Relaxed surfaces of Si3CuZr3As3 (P4/nmm)

Miller indices refer to the conventional cell with roughly a = 3.7 Å, c = 25.5 Å. A slab's termination, or an adsorbate's site, needn't be the most stable one. Unless it was free, the lattice is the bulk crystal's, which may come from another functional.

A (001) slab (6 As, 2 Cu, 6 Si and 6 Zr atoms), relaxed in r2SCAN with the first 12 atoms held:
20
Lattice="3.6272 0 0 0 3.6272 0 0 0 39.461" pbc="T T F"
Zr 2.72 2.72 12.868
As 0.907 0.907 13.861
Cu 2.72 0.907 15.579
Cu 0.907 2.72 15.579
As 2.72 2.72 17.297
Zr 0.907 0.907 18.29
Si 2.72 0.907 20.466
Si 0.907 2.72 20.466
Zr 2.72 2.72 22.654
As 0.907 0.907 23.658
As 2.72 2.72 25.57
Zr 0.907 0.907 26.567
As 2.72 2.72 7.616
Zr 0.907 0.907 8.51
Si 2.72 0.907 10.704
Si 0.907 2.72 10.704
Si 2.72 0.907 28.743
Si 0.907 2.72 28.743
Zr 2.72 2.72 30.951
As 0.907 0.907 31.805
